Relaxed crystal structures

La3AgSiSe7 (P63), relaxed in HSE06:
{"group": "P6_3", "cell": {"a": 10.88, "c": 6.082}, "sites": [["Ag", "2a", 0, 0, 0], ["La", "6c", 0.124, 0.3576, 0.4557], ["Si", "2b", "1/3", "2/3", 0.8656], ["Se", "2b", "1/3", "2/3", 0.2353], ["Se", "6c", 0.0913, 0.2666, 0.9689], ["Se", "6c", 0.113, 0.5895, 0.7195]]}

La3AgSiS7 (P63), relaxed in HSE06:
{"group": "P6_3", "cell": {"a": 10.469, "c": 5.804}, "sites": [["Ag", "2a", 0, 0, 0], ["La", "6c", 0.1208, 0.3594, 0.4579], ["Si", "2b", "1/3", "2/3", 0.8695], ["S", "2b", "1/3", "2/3", 0.2316], ["S", "6c", 0.0868, 0.2642, 0.9697], ["S", "6c", 0.1197, 0.5942, 0.7271]]}

Y3AgGeS7 (P63), relaxed in HSE06:
{"group": "P6_3", "cell": {"a": 9.95, "c": 5.811}, "sites": [["Ag", "2a", 0, 0, 0], ["Y", "6c", 0.1343, 0.3613, 0.3594], ["Ge", "2b", "1/3", "2/3", 0.7776], ["S", "2b", "1/3", "2/3", 0.1546], ["S", "6c", 0.1082, 0.2748, 0.9049], ["S", "6c", 0.1018, 0.5807, 0.6152]]}

Y3AgSiS7 (P63), relaxed in HSE06:
{"group": "P6_3", "cell": {"a": 10.003, "c": 5.668}, "sites": [["Ag", "2a", 0, 0, 0], ["Y", "6c", 0.1285, 0.361, 0.4018], ["Si", "2b", "1/3", "2/3", 0.8115], ["S", "2b", "1/3", "2/3", 0.1822], ["S", "6c", 0.1003, 0.2736, 0.9308], ["S", "6c", 0.1104, 0.5867, 0.66]]}

Ac3AgSnS7 (P63), relaxed in HSE06:
{"group": "P6_3", "cell": {"a": 10.799, "c": 6.098}, "sites": [["Ag", "2a", 0, 0, 0], ["Ac", "6c", 0.1257, 0.358, 0.4578], ["Sn", "2b", "1/3", "2/3", 0.8786], ["S", "2b", "1/3", "2/3", 0.2646], ["S", "6c", 0.0927, 0.2612, 0.973], ["S", "6c", 0.1024, 0.5852, 0.7173]]}

Ac3AgGeS7 (P63), relaxed in HSE06:
{"group": "P6_3", "cell": {"a": 10.794, "c": 5.963}, "sites": [["Ag", "2a", 0, 0, 0], ["Ac", "6c", 0.1197, 0.3585, 0.4713], ["Ge", "2b", "1/3", "2/3", 0.8869], ["S", "2b", "1/3", "2/3", 0.2538], ["S", "6c", 0.0852, 0.2597, 0.9802], ["S", "6c", 0.1178, 0.5943, 0.7407]]}

Ac3AgHfS7 (P63), relaxed in HSE06:
{"group": "P6_3", "cell": {"a": 10.756, "c": 6.157}, "sites": [["Ag", "2a", 0, 0, 0], ["Ac", "6c", 0.1252, 0.3588, 0.4491], ["Hf", "2b", "1/3", "2/3", 0.8766], ["S", "2b", "1/3", "2/3", 0.2627], ["S", "6c", 0.0923, 0.2619, 0.9672], ["S", "6c", 0.1031, 0.5846, 0.7181]]}

Ac3AgSnS7 (P63), relaxed in HSE06:
{"group": "P6_3", "cell": {"a": 11.241, "c": 6.56}, "sites": [["Sn", "2a", 0, 0, 0.23], ["Ac", "6c", 0.1239, 0.4237, 0.2331], ["Ag", "2b", "1/3", "2/3", 0.8354], ["S", "2b", "1/3", "2/3", 0.4494], ["S", "6c", -0.0437, 0.1501, 0.9813], ["S", "6c", 0.1054, 0.6315, 1.0032]]}

Ac3AgSnS7 (P21), relaxed in HSE06:
{"group": "P2_1", "cell": {"a": 6.886, "b": 7.621, "c": 12.619, "beta": 105.75}, "sites": [["Ac", "2a", 0.7256, 0.19, -0.0001], ["Ac", "2a", 0.9362, 0.3869, 0.3635], ["Ac", "2a", 0.5728, 0.407, 0.6348], ["Sn", "2a", 0.8543, 0.7941, 0.1917], ["Ag", "2a", 0.6273, 0.8131, 0.7919], ["S", "2a", 0.8664, 0.8227, -0.0036], ["S", "2a", 0.8469, 0.761, 0.4086], ["S", "2a", 0.4365, 0.7708, 0.5841], ["S", "2a", 0.5297, 0.9637, 0.1517], ["S", "2a", 0.3424, 0.9996, 0.8504], ["S", "2a", 0.0418, 0.0882, 0.24], ["S", "2a", 0.8234, 0.1191, 0.7575]]}
